Relaxed structures from a DFT study of one HCl molecule in amorphous SiO2

They can include metastable forms, forms that only their symmetry keeps from distorting, and reference structures, such as a clean host or a free molecule. Many lattices were held, and may come from another functional. Learned potentials proposed many of the starting structures, and made any amorphous part.

A cell of the film with one added HCl (1 Cl, 1 H, 72 O and 36 Si atoms), relaxed in r2SCAN+rVV10:
110
Lattice="11.7281 0.0129 -0.0083 0.0129 11.4017 0.174 -0.0083 0.174 11.5722" pbc="T T T"
O 2.454 0.538 0.211
Si 3.389 1.85 0.181
Si 11.46 8.794 0.164
Si 2.36 10.325 0.195
O 3.64 5.298 0.354
Si 5.245 5.4 0.466
O 0.786 9.974 0.488
O 8.777 6.462 0.792
O 7.837 11.17 0.888
O 11.376 3.299 0.966
O 3.218 9.485 1.293
O 10.85 8.056 1.48
O 5.847 9.458 1.489
O 3.824 2.465 1.622
Si 9.352 7.514 1.881
Si 7.329 9.995 1.879
O 8.355 8.768 1.986
O 5.479 5.651 2.051
O 4.357 0.043 2.257
Si 4.468 9.862 2.253
H 0.486 10.713 2.426
Si 0.069 3.701 2.473
O 1.603 3.298 2.727
Si 4.493 1.534 2.773
O 11.644 5.307 2.822
O 6.076 1.792 3.003
O 8.7 1.399 3.265
O 9.475 6.71 3.282
O 7.168 10.695 3.333
O 10.8 2.906 3.417
Si 7.236 0.826 3.631
Si 4.92 5.567 3.583
Cl 0.626 11.124 3.638
O 3.836 4.386 3.743
O 4.455 9.304 3.753
Si 2.697 3.254 3.922
O 3.548 1.861 4.046
Si 10.808 6.081 3.976
Si 9.417 2.581 4.118
O 8.317 3.782 4.142
O 4.154 6.851 4.185
O 6.256 5.423 4.473
O 11.506 7.338 4.744
Si 4.108 8.274 4.935
O 7.038 0.828 5.227
Si 7.305 4.474 5.211
O 10.496 5.013 5.169
O 1.816 3.383 5.268
O 2.635 8.644 5.503
O 9.751 2.124 5.626
O 6.429 3.325 5.94
O 9.596 8.851 5.919
Si 10.921 7.938 6.146
O 5.113 8.354 6.211
O 8.176 5.294 6.312
Si 6.676 1.816 6.446
Si 9.772 5.305 6.609
Si 2.074 3.712 6.813
O 2.269 5.323 6.887
O 0.399 8.701 6.895
O 9.354 11.166 6.85
Si 9.384 1.322 6.979
Si 2.007 8.836 6.98
O 5.339 1.251 7.103
O 10.339 6.735 7.074
O 7.192 9.593 7.087
Si 8.81 9.682 7.068
O 3.399 2.996 7.342
O 7.92 1.808 7.486
Si 5.809 8.883 7.577
O 10.123 4.222 7.74
O 2.381 10.248 7.678
O 0.857 3.251 7.756
O 2.696 7.693 7.938
O 10.511 1.656 8.079
Si 4.378 2.024 8.139
Si 2.237 6.183 8.246
Si 11.12 3.124 8.384
O 4.864 9.917 8.42
O 9.303 9.161 8.529
O 6.144 7.657 8.607
O 3.557 0.815 8.842
O 0.711 6.256 8.782
Si 3.45 10.604 8.853
O 5.315 2.956 9.096
O 3.085 5.403 9.389
O 7.897 6.131 9.934
O 11.189 3.291 9.98
Si 6.826 7.358 10.049
Si 8.875 9.646 10.005
O 8.483 11.225 9.991
Si 0.269 6.433 10.317
O 2.876 10.087 10.287
O 10.435 6.203 10.405
O 7.623 8.723 10.51
Si 5.883 2.765 10.609
O 7.319 2.056 10.659
O 0.575 7.931 10.833
O 2.684 3.216 10.896
Si 2.627 4.838 10.854
Si 9.03 5.761 11.028
O 10.153 9.524 10.97
Si 8.329 0.868 11.06
O 4.854 1.646 11.189
O 1.146 5.388 11.191
O 5.771 6.852 11.178
Si 10.343 3.117 11.35
O 9.722 1.618 11.447
O 5.875 4.182 11.426
O 9.11 4.187 11.368

A cell of the film with one added HCl (1 Cl, 1 H, 72 O and 36 Si atoms), relaxed in r2SCAN+rVV10:
110
Lattice="11.7281 0.0129 -0.0083 0.0129 11.4017 0.174 -0.0083 0.174 11.5722" pbc="T T T"
Si 3.434 1.788 0.225
O 2.541 0.451 0.26
Si 11.528 8.745 0.263
Si 2.444 10.231 0.287
O 3.664 5.24 0.382
Si 5.264 5.372 0.495
O 0.877 9.892 0.579
O 8.78 6.452 0.932
O 7.882 11.185 0.97
O 11.382 3.238 1.156
O 3.29 9.426 1.427
O 10.915 7.991 1.572
O 5.933 9.427 1.577
O 3.817 2.434 1.668
Si 9.409 7.504 1.993
Si 7.404 9.997 1.961
O 5.47 5.617 2.084
O 8.452 8.792 2.078
Si 4.556 9.836 2.342
O 4.455 11.423 2.479
Si 0.092 3.65 2.663
Si 4.559 1.525 2.786
O 1.63 3.246 2.894
O 6.147 1.812 2.95
O 11.662 5.257 2.995
O 9.521 6.723 3.409
O 7.241 10.708 3.406
O 8.723 1.433 3.454
Si 4.915 5.578 3.615
Si 7.242 0.845 3.688
O 10.852 2.863 3.66
O 3.866 4.373 3.85
O 4.571 9.322 3.862
Si 2.773 3.198 4.046
O 3.662 1.829 4.097
O 8.361 3.905 4.149
Si 10.839 6.083 4.122
O 4.126 6.866 4.182
Si 9.398 2.655 4.279
O 6.271 5.525 4.488
O 11.559 7.35 4.853
Si 4.163 8.258 4.993
Si 7.316 4.564 5.214
O 6.862 0.837 5.251
O 1.937 3.209 5.42
O 10.507 5.053 5.35
O 2.7 8.658 5.568
O 9.53 2.293 5.848
O 6.418 3.395 5.876
O 9.74 9.032 5.969
Si 10.977 8.013 6.227
O 5.165 8.257 6.276
Si 6.457 1.879 6.409
O 8.137 5.382 6.353
Si 9.713 5.422 6.74
O 5.022 1.454 6.951
Si 1.912 3.615 6.961
O 2.147 5.224 6.968
O 0.484 8.713 6.987
O 9.263 11.283 6.986
O 10.274 6.872 7.148
Si 2.095 8.794 7.06
O 7.269 9.506 7.097
Si 8.868 9.743 7.14
Si 9.11 1.426 7.152
O 7.583 1.763 7.565
Si 5.906 8.787 7.618
O 0.526 3.213 7.663
O 3.066 2.926 7.82
O 2.532 10.161 7.8
O 9.977 4.443 7.983
O 2.734 7.589 7.964
Si 4.279 2.003 8.27
Si 2.204 6.114 8.307
O 10.067 1.877 8.354
Si 10.91 3.241 8.523
O 5.006 9.826 8.499
O 6.253 7.559 8.638
O 9.374 9.201 8.588
O 0.69 6.224 8.874
O 3.729 0.68 9.011
Si 3.599 10.483 8.99
O 5.331 2.898 9.142
Cl 0.413 11.368 9.314
O 3.07 5.346 9.439
H 11.314 0.49 9.984
O 11.202 3.351 10.11
O 7.941 6.074 10.062
Si 6.882 7.312 10.114
Si 8.943 9.613 10.084
O 8.55 11.195 10.087
Si 0.293 6.384 10.427
O 3.056 9.937 10.424
O 10.461 6.179 10.573
O 7.681 8.683 10.553
O 7.38 2.052 10.699
Si 5.929 2.741 10.651
O 2.71 3.141 10.937
Si 2.642 4.765 10.903
O 0.633 7.874 10.928
Si 8.375 0.861 11.129
O 10.199 9.461 11.078
Si 9.053 5.737 11.184
O 5.787 6.837 11.221
O 4.927 1.63 11.278
O 1.167 5.311 11.271
O 9.786 1.597 11.51
Si 10.379 3.117 11.495
O 5.919 4.168 11.451
O 9.135 4.167 11.554

A cell of the film with one added HCl (1 Cl, 1 H, 72 O and 36 Si atoms), relaxed in r2SCAN+rVV10:
110
Lattice="11.5768 0.2785 -0.1733 0.2785 11.6497 -0.3982 -0.1733 -0.3982 12.0152" pbc="T T T"
O 3.816 11.724 -0.44
O 2.858 7.282 -0.108
O 5.157 8.759 -0.069
Si 1.25 6.994 -0.007
Si 5.295 3.132 0.103
O 0.304 8.322 0.101
Si 11.168 0.374 0.228
Si 0.285 3.068 0.558
Si 3.828 8.296 0.737
O 11.461 1.845 0.817
O 2.91 9.643 0.806
O 10.83 10.884 0.795
O 4.274 4.159 0.859
O 9.392 8.553 0.965
Si 10.863 9.285 1.004
O 1.798 3.309 1.071
O 10.873 4.402 1.071
O 5.771 2.048 1.234
O 1.081 6.285 1.42
Si 3.09 3.757 1.903
O 7.094 7.471 1.998
O 9.352 6.172 2.141
Si 8.697 7.641 2.14
O 4.394 7.659 2.125
Si 10.44 5.041 2.476
O 11.325 9.129 2.557
Si 5.12 1.782 2.717
O 3.64 2.479 2.753
O 2.729 4.955 2.929
Si 1.479 5.993 2.945
Si 5.813 7.864 2.929
O 4.851 0.242 3.141
O 5.971 9.445 3.201
H 2.256 1.116 3.284
O 9.834 3.849 3.338
O 0.118 5.329 3.524
Cl 1.372 0.223 3.59
O 9.035 8.35 3.574
O 6.106 2.539 3.738
O 1.851 7.321 3.773
Si 10.389 9.186 3.889
Si 5.473 10.793 3.902
O 5.862 6.997 4.301
O 9.956 10.684 4.277
O 9.361 1.658 4.557
O 6.671 11.458 4.736
Si 9.464 3.263 4.765
O 4.318 10.379 4.949
O 11.29 8.493 5.033
Si 6.468 3.298 5.112
O 7.986 3.84 5.11
Si 1.299 7.888 5.195
O 5.482 4.56 5.318
Si 9.582 0.387 5.523
O 2.08 9.235 5.594
Si 5.622 6.144 5.664
O 10.538 3.683 5.924
Si 3.255 10.188 6.145
O 1.564 6.688 6.236
O 6.35 2.209 6.306
O 4.241 6.689 6.308
O 10.935 0.621 6.37
Si 6.759 0.65 6.448
O 8.351 0.383 6.6
O 6.829 6.269 6.749
O 2.452 0.016 6.911
Si 2.869 6.351 7.113
Si 10.269 3.916 7.525
O 2.85 4.797 7.469
O 9.034 4.926 7.528
O 3.813 9.531 7.533
O 5.932 0.121 7.731
Si 10.906 1.117 7.911
O 3.245 2.321 7.955
Si 7.845 5.894 7.961
O 9.95 2.425 8.115
Si 2.369 0.986 8.187
O 10.649 11.487 8.332
O 11.455 4.541 8.447
O 2.756 7.277 8.436
O 7.144 9.535 8.364
O 0.817 1.316 8.483
O 8.517 7.277 8.475
Si 3.281 3.783 8.638
Si 6.745 11.071 8.68
Si 3.582 8.605 8.852
O 4.726 4.192 9.211
O 7.139 5.086 9.174
O 5.033 8.094 9.335
Si 8.112 8.603 9.286
O 2.945 0.255 9.493
Si 9.556 11.162 9.469
O 7.824 0.158 9.566
O 9.388 9.542 9.662
O 2.207 3.864 9.838
O 5.63 11.173 9.838
Si 0.642 4.19 10.055
O 2.804 9.303 10.092
Si 5.922 4.717 10.157
O 7.288 8.142 10.614
Si 4.03 0.35 10.668
Si 5.747 7.665 10.718
O 0.563 5.63 10.822
O 5.567 6.077 10.949
O 4.352 1.893 10.969
O 0.039 2.995 10.983
O 9.825 0.234 11.177
O 6.236 3.6 11.313
O 1.057 10.764 11.371
Si 2.534 10.143 11.469

A cell of the film with one added HCl (1 Cl, 1 H, 72 O and 36 Si atoms), relaxed in r2SCAN+rVV10:
110
Lattice="11.5768 0.2785 -0.1733 0.2785 11.6497 -0.3982 -0.1733 -0.3982 12.0152" pbc="T T T"
O 3.812 11.717 -0.442
O 2.834 7.264 -0.079
O 5.139 8.743 -0.09
Si 1.224 6.99 0.01
Si 5.32 3.126 0.085
O 0.29 8.327 0.112
Si 11.208 0.367 0.204
Si 0.328 3.055 0.588
Si 3.82 8.285 0.735
O 11.57 1.806 0.823
O 4.314 4.179 0.822
O 2.907 9.639 0.797
O 10.875 10.909 0.805
O 9.371 8.625 0.969
Si 10.863 9.309 1.014
O 1.839 3.357 1.052
O 10.873 4.311 1.146
O 5.812 2.047 1.212
O 1.018 6.278 1.43
Si 3.138 3.787 1.888
O 7.106 7.465 1.995
O 9.429 6.23 2.067
O 4.4 7.656 2.118
Si 8.708 7.667 2.126
Si 10.445 5.062 2.494
O 11.313 9.152 2.569
Si 5.154 1.793 2.696
O 3.713 2.531 2.728
O 2.777 5.014 2.88
Si 1.483 5.988 2.942
Si 5.819 7.862 2.919
O 4.881 0.252 3.126
O 5.965 9.443 3.189
O 9.705 3.99 3.41
O 0.14 5.303 3.547
O 9.031 8.348 3.578
O 6.166 2.528 3.72
O 1.833 7.329 3.763
Si 10.375 9.198 3.901
Si 5.465 10.795 3.884
O 5.864 6.997 4.292
O 9.919 10.69 4.296
O 9.418 1.682 4.511
Cl 1.591 2.442 4.767
Si 9.423 3.278 4.793
O 6.661 11.415 4.754
O 4.278 10.397 4.907
O 11.281 8.504 5.041
Si 6.421 3.27 5.125
Si 1.288 7.881 5.192
O 7.953 3.76 5.252
O 5.467 4.558 5.287
Si 9.565 0.416 5.507
H 0.614 2.933 5.46
Si 5.615 6.137 5.647
O 2.081 9.218 5.603
O 10.53 3.687 5.949
Si 3.26 10.176 6.139
O 1.551 6.669 6.222
O 6.199 2.176 6.298
O 4.231 6.672 6.293
O 10.911 0.636 6.37
Si 6.712 0.65 6.446
O 8.322 0.482 6.568
O 6.827 6.263 6.729
O 2.438 -0.011 6.928
Si 2.859 6.337 7.098
O 2.831 4.787 7.473
O 9.041 4.944 7.54
O 3.853 9.515 7.512
Si 10.255 3.918 7.563
O 5.931 0.107 7.747
Si 10.89 1.112 7.917
O 3.231 2.311 7.971
Si 7.836 5.904 7.951
O 9.938 2.424 8.135
Si 2.359 0.974 8.19
O 10.623 11.477 8.322
O 2.755 7.278 8.412
O 7.152 9.535 8.378
O 0.803 1.304 8.485
O 11.453 4.53 8.469
O 8.509 7.284 8.472
Si 3.269 3.776 8.644
Si 6.745 11.066 8.697
Si 3.608 8.586 8.829
O 4.716 4.191 9.206
O 7.126 5.089 9.153
O 5.051 8.051 9.313
Si 8.113 8.601 9.301
O 2.938 0.245 9.498
Si 9.552 11.163 9.485
O 7.818 0.159 9.592
O 9.385 9.544 9.69
O 5.623 11.157 9.847
O 2.203 3.863 9.851
Si 0.64 4.186 10.081
Si 5.922 4.706 10.145
O 2.844 9.284 10.077
O 7.288 8.13 10.623
Si 4.027 0.345 10.669
Si 5.748 7.643 10.713
O 0.546 5.633 10.829
O 4.358 1.886 10.963
O 0.032 2.999 11.016
O 5.574 6.057 10.957
O 9.852 0.249 11.175
O 6.261 3.578 11.277
O 1.064 10.72 11.314
Si 2.549 10.124 11.446

A cell of the film with one added HCl (1 Cl, 1 H, 72 O and 36 Si atoms), relaxed in r2SCAN+rVV10:
110
Lattice="11.5768 0.2785 -0.1733 0.2785 11.6497 -0.3982 -0.1733 -0.3982 12.0152" pbc="T T T"
O 3.819 11.718 -0.439
O 2.84 7.265 -0.093
O 5.145 8.732 -0.087
Si 1.234 6.979 0.001
Si 5.287 3.142 0.097
O 0.29 8.311 0.103
Si 11.209 0.371 0.211
Si 0.321 3.056 0.581
H 8.136 10.051 0.575
Cl 7.578 11.216 0.584
Si 3.823 8.28 0.733
O 11.561 1.812 0.838
O 4.281 4.194 0.839
O 2.911 9.634 0.8
O 10.898 10.896 0.81
O 9.373 8.626 0.975
Si 10.886 9.299 1.016
O 1.819 3.361 1.082
O 10.863 4.335 1.108
O 5.754 2.071 1.238
O 1.038 6.284 1.43
Si 3.119 3.797 1.914
O 7.104 7.485 1.994
O 9.415 6.222 2.068
O 4.397 7.645 2.118
Si 8.705 7.657 2.141
Si 10.441 5.052 2.477
O 11.319 9.12 2.57
Si 5.111 1.805 2.727
O 3.673 2.554 2.784
O 2.756 5.012 2.92
Si 1.474 6.001 2.949
Si 5.812 7.868 2.923
O 4.816 0.269 3.155
O 5.942 9.449 3.189
O 9.732 3.951 3.377
O 0.13 5.304 3.533
O 9.034 8.341 3.584
O 6.146 2.528 3.734
O 1.826 7.339 3.77
Si 10.382 9.189 3.904
Si 5.455 10.805 3.886
O 5.876 7 4.293
O 9.938 10.687 4.274
O 9.434 1.673 4.507
O 6.665 11.432 4.731
Si 9.458 3.272 4.783
O 4.288 10.395 4.929
Si 6.446 3.276 5.126
O 11.281 8.501 5.05
O 7.978 3.768 5.214
Si 1.291 7.89 5.202
O 5.488 4.563 5.301
Si 9.579 0.408 5.497
O 2.074 9.235 5.603
Si 5.632 6.143 5.654
O 10.549 3.685 5.93
Si 3.254 10.188 6.146
O 1.566 6.682 6.23
O 6.243 2.184 6.306
O 4.247 6.685 6.295
Si 6.731 0.648 6.433
O 10.922 0.614 6.368
O 8.336 0.456 6.556
O 6.842 6.272 6.738
O 2.43 0.008 6.917
Si 2.876 6.344 7.101
Si 10.273 3.914 7.531
O 2.853 4.792 7.461
O 9.057 4.947 7.534
O 3.832 9.53 7.524
O 5.943 0.094 7.725
Si 10.88 1.109 7.91
O 3.218 2.312 7.954
Si 7.855 5.902 7.956
O 9.933 2.424 8.112
Si 2.344 0.979 8.193
O 10.612 11.479 8.325
O 2.769 7.274 8.422
O 7.153 9.536 8.39
O 0.791 1.305 8.487
O 11.462 4.519 8.46
O 8.524 7.287 8.477
Si 3.279 3.775 8.632
Si 6.745 11.072 8.69
Si 3.606 8.594 8.837
O 4.735 4.169 9.186
O 7.142 5.087 9.161
O 5.056 8.073 9.314
Si 8.117 8.601 9.306
O 2.914 0.258 9.506
Si 9.544 11.172 9.494
O 7.815 0.169 9.586
O 9.379 9.551 9.711
O 2.217 3.872 9.841
O 5.601 11.175 9.811
Si 0.648 4.175 10.067
Si 5.925 4.699 10.138
O 2.838 9.284 10.085
O 7.294 8.104 10.625
Si 4.017 0.356 10.667
Si 5.745 7.638 10.707
O 0.55 5.616 10.829
O 5.555 6.053 10.934
O 4.337 1.898 10.97
O 0.056 2.98 11.004
O 9.86 0.257 11.178
O 6.24 3.584 11.292
O 1.071 10.732 11.327
Si 2.554 10.128 11.454

A cell of the film with one added HCl (1 Cl, 1 H, 72 O and 36 Si atoms), relaxed in r2SCAN+rVV10:
110
Lattice="11.5768 0.2785 -0.1733 0.2785 11.6497 -0.3982 -0.1733 -0.3982 12.0152" pbc="T T T"
O 3.826 11.713 -0.447
O 2.851 7.258 -0.086
O 5.144 8.748 -0.09
Si 1.243 6.981 0.004
Si 5.266 3.15 0.09
O 0.318 8.319 0.114
Si 11.231 0.367 0.209
Si 0.315 3.066 0.576
Si 3.824 8.288 0.731
O 11.556 1.819 0.827
O 4.265 4.201 0.836
O 2.904 9.639 0.787
O 10.979 10.892 0.83
O 9.416 8.586 0.961
Si 10.897 9.294 1.027
O 1.808 3.365 1.093
O 10.845 4.34 1.095
O 5.722 2.064 1.218
O 1.036 6.273 1.427
Cl 8.116 11.588 1.685
Si 3.112 3.798 1.92
O 7.101 7.499 1.974
O 9.378 6.202 2.102
O 4.399 7.663 2.119
Si 8.706 7.666 2.121
Si 10.425 5.043 2.474
O 11.316 9.135 2.592
H 8.564 0.781 2.732
Si 5.106 1.793 2.716
O 3.674 2.558 2.788
O 2.748 5.01 2.93
Si 1.462 5.994 2.949
Si 5.821 7.881 2.914
O 4.787 0.266 3.164
O 5.948 9.461 3.189
O 9.75 3.904 3.364
O 0.116 5.294 3.528
O 9.018 8.35 3.572
O 6.153 2.512 3.719
O 1.809 7.331 3.774
Si 10.367 9.178 3.916
Si 5.436 10.804 3.893
O 5.886 7.011 4.284
O 9.94 10.668 4.342
O 9.423 1.642 4.501
Si 9.459 3.254 4.78
O 6.622 11.435 4.771
O 4.259 10.371 4.914
Si 6.44 3.274 5.107
O 11.257 8.464 5.058
O 7.978 3.751 5.198
Si 1.27 7.877 5.206
O 5.491 4.568 5.263
Si 9.571 0.399 5.538
Si 5.632 6.145 5.635
O 2.038 9.232 5.606
O 10.542 3.658 5.934
Si 3.231 10.175 6.138
O 1.562 6.674 6.235
O 6.224 2.203 6.303
O 4.244 6.679 6.275
O 10.914 0.642 6.392
Si 6.705 0.667 6.455
O 8.315 0.478 6.575
O 6.833 6.257 6.731
O 2.424 0.003 6.911
Si 2.88 6.333 7.091
O 2.861 4.777 7.44
Si 10.273 3.919 7.534
O 9.057 4.951 7.521
O 3.819 9.514 7.51
O 5.933 0.136 7.766
Si 10.897 1.127 7.938
Si 7.848 5.898 7.949
O 3.235 2.305 7.954
O 9.946 2.438 8.143
Si 2.363 0.971 8.191
O 2.784 7.252 8.421
O 7.157 9.553 8.381
O 10.636 11.494 8.35
O 0.814 1.307 8.505
O 11.466 4.535 8.452
O 8.504 7.286 8.471
Si 3.285 3.774 8.623
Si 6.757 11.086 8.707
Si 3.606 8.584 8.828
O 4.734 4.185 9.182
O 7.147 5.075 9.156
O 5.061 8.085 9.309
Si 8.115 8.607 9.297
O 2.957 0.231 9.484
Si 9.559 11.163 9.502
O 7.833 0.171 9.602
O 9.392 9.542 9.685
O 2.218 3.874 9.828
O 5.641 11.187 9.861
Si 0.653 4.186 10.061
Si 5.926 4.707 10.136
O 2.835 9.275 10.074
O 7.292 8.14 10.624
Si 4.032 0.357 10.668
Si 5.751 7.656 10.706
O 0.56 5.625 10.825
O 5.57 6.068 10.927
O 4.316 1.909 10.956
O 0.06 2.992 10.999
O 9.843 0.223 11.212
O 6.225 3.591 11.293
O 1.086 10.758 11.288
Si 2.556 10.128 11.437

A cell of the film with one added HCl (1 Cl, 1 H, 72 O and 36 Si atoms), relaxed in r2SCAN+rVV10:
110
Lattice="11.5768 0.2785 -0.1733 0.2785 11.6497 -0.3982 -0.1733 -0.3982 12.0152" pbc="T T T"
O 2.823 7.309 -0.056
O 5.13 8.783 -0.066
O 3.521 0.114 -0.019
Si 1.213 7.035 0.035
Si 5.31 3.171 0.11
O 0.279 8.371 0.138
Si 11.199 0.412 0.226
Si 0.321 3.099 0.613
O 11.568 1.848 0.845
O 4.307 4.225 0.849
Si 3.81 8.328 0.759
O 2.899 9.683 0.821
O 10.863 10.955 0.826
O 9.359 8.675 0.992
Si 10.851 9.357 1.038
O 1.831 3.405 1.076
O 5.802 2.089 1.234
O 10.861 4.349 1.174
O 1.009 6.321 1.454
Si 3.13 3.833 1.914
O 7.096 7.508 2.019
O 9.424 6.279 2.083
O 4.39 7.698 2.143
Si 8.698 7.713 2.147
Si 10.434 5.107 2.517
O 11.302 9.2 2.593
Si 5.145 1.838 2.72
O 3.705 2.577 2.753
O 2.767 5.059 2.907
Si 5.81 7.906 2.942
Si 1.473 6.033 2.966
O 4.871 0.298 3.151
O 5.955 9.488 3.208
O 9.684 4.047 3.438
O 0.129 5.347 3.571
O 9.021 8.391 3.601
O 6.157 2.575 3.741
O 1.82 7.374 3.787
Si 10.364 9.244 3.925
Si 5.455 10.839 3.907
O 5.855 7.045 4.317
O 9.904 10.735 4.321
O 9.413 1.728 4.526
Cl 1.533 2.435 4.737
Si 9.411 3.323 4.817
O 6.653 11.457 4.777
O 4.271 10.439 4.931
Si 6.407 3.314 5.15
O 11.271 8.552 5.065
Si 1.278 7.928 5.216
O 7.941 3.795 5.286
O 5.457 4.605 5.309
Si 9.553 0.465 5.526
H 0.578 2.929 5.458
O 2.073 9.263 5.626
Si 5.606 6.184 5.671
O 10.52 3.728 5.972
O 1.542 6.715 6.245
Si 3.252 10.219 6.164
O 6.173 2.218 6.318
O 4.222 6.719 6.317
O 10.898 0.682 6.392
Si 6.699 0.696 6.468
O 8.309 0.54 6.586
O 6.818 6.308 6.753
O 2.429 0.032 6.952
Si 2.849 6.383 7.121
O 2.825 4.832 7.494
O 3.844 9.558 7.536
Si 10.246 3.963 7.586
O 9.036 4.994 7.56
O 5.921 0.15 7.77
Si 10.876 1.157 7.939
O 3.217 2.356 7.992
Si 7.828 5.95 7.974
Si 2.346 1.018 8.214
O 9.926 2.47 8.159
O 10.608 11.521 8.344
O 2.745 7.321 8.437
O 7.141 9.58 8.405
O 0.79 1.347 8.508
O 11.444 4.574 8.493
O 8.499 7.33 8.497
Si 3.26 3.821 8.666
Si 6.733 11.111 8.722
Si 3.6 8.63 8.853
O 4.709 4.23 9.227
O 7.12 5.13 9.176
O 5.042 8.092 9.337
Si 8.103 8.646 9.327
O 2.924 0.291 9.523
Si 9.54 11.209 9.51
O 7.806 0.205 9.618
O 9.374 9.59 9.717
O 2.194 3.912 9.873
O 5.609 11.204 9.87
Si 0.631 4.232 10.104
O 2.837 9.328 10.102
Si 5.914 4.747 10.167
O 7.278 8.172 10.649
Si 4.014 0.392 10.694
Si 5.738 7.683 10.737
O 0.535 5.678 10.853
O 4.344 1.932 10.989
O 0.025 3.046 11.041
O 5.566 6.097 10.979
O 9.842 0.299 11.198
O 6.254 3.618 11.299
O 1.052 10.759 11.336
Si 2.539 10.168 11.47

A cell of the film with one added HCl (1 Cl, 1 H, 72 O and 36 Si atoms), relaxed in r2SCAN+rVV10:
110
Lattice="11.5768 0.2785 -0.1733 0.2785 11.6497 -0.3982 -0.1733 -0.3982 12.0152" pbc="T T T"
O 3.926 11.694 -0.451
O 2.906 7.3 -0.123
O 5.188 8.833 -0.06
Si 1.301 6.999 -0.036
O 0.353 8.327 0
Si 5.335 3.084 0.11
Si 11.193 0.374 0.17
Si 0.246 3.045 0.639
Si 3.875 8.307 0.741
O 10.799 10.863 0.667
O 4.227 4.071 0.784
O 2.942 9.649 0.83
O 11.392 1.814 0.865
O 9.438 8.504 0.878
Si 10.89 9.268 0.889
O 1.765 3.255 1.129
O 10.873 4.397 1.173
O 5.816 2.042 1.269
O 1.115 6.321 1.404
Si 3.097 3.703 1.898
O 7.154 7.457 2.022
O 4.452 7.635 2.108
Si 8.757 7.677 2.125
O 9.433 6.225 2.228
O 11.41 9.153 2.425
Si 10.509 5.092 2.571
Si 5.134 1.76 2.736
O 3.673 2.467 2.767
O 2.803 4.963 2.873
Si 1.575 6.019 2.911
Si 5.858 7.821 2.942
O 4.899 0.202 3.121
O 6.01 9.397 3.229
O 9.928 3.933 3.483
O 0.233 5.377 3.55
O 9.108 8.515 3.479
O 1.983 7.351 3.725
O 6.107 2.497 3.785
Si 10.501 9.296 3.766
Si 5.568 10.784 3.887
O 10.087 10.801 4.127
O 5.878 6.929 4.307
O 9.357 1.715 4.573
O 6.802 11.453 4.663
Si 9.448 3.307 4.851
O 11.454 8.683 4.913
O 4.449 10.431 4.99
O 7.955 3.869 5.119
Si 1.422 7.947 5.127
Si 6.465 3.258 5.152
O 5.452 4.499 5.381
Si 9.655 0.42 5.479
O 2.27 9.219 5.59
Si 5.62 6.09 5.684
Cl 9.684 6.548 5.659
H 10.92 6.423 5.994
O 10.464 3.617 6.089
O 1.555 6.716 6.182
Si 3.393 10.204 6.177
O 11.012 0.643 6.327
O 6.427 2.15 6.339
O 4.23 6.648 6.31
Si 6.854 0.59 6.42
O 8.446 0.322 6.576
O 6.825 6.219 6.775
O 2.526 0.016 6.911
Si 2.842 6.369 7.108
O 2.767 4.836 7.546
O 3.932 9.553 7.572
O 6.019 -0.011 7.667
Si 10.156 3.758 7.686
O 8.802 4.593 7.781
Si 10.97 0.988 7.91
O 3.238 2.344 7.954
Si 7.792 5.81 8.022
Si 2.424 0.97 8.2
O 9.98 2.239 8.24
O 10.721 11.278 8.214
O 7.214 9.398 8.337
O 2.725 7.349 8.389
O 0.862 1.204 8.529
O 11.322 4.496 8.546
O 8.585 7.141 8.52
Si 6.82 10.941 8.624
Si 3.214 3.787 8.685
Si 3.62 8.609 8.864
O 4.607 4.228 9.346
O 6.955 5.226 9.261
Si 8.168 8.486 9.297
O 5.033 8.014 9.361
Si 9.638 11.041 9.392
O 7.902 0.031 9.495
O 3.049 0.24 9.48
O 9.441 9.436 9.679
O 5.707 11.053 9.786
O 2.111 3.744 9.854
Si 0.574 4.141 10.116
O 2.841 9.312 10.102
Si 5.818 4.76 10.272
Si 4.149 0.281 10.642
O 7.309 8.069 10.619
O 0.597 5.606 10.826
Si 5.755 7.651 10.761
O 4.529 1.808 10.927
O 9.954 0.222 11.018
O -0.037 2.98 11.07
O 5.485 6.095 11.12
O 6.245 3.627 11.367
O 1.149 10.822 11.417
Si 2.604 10.152 11.487
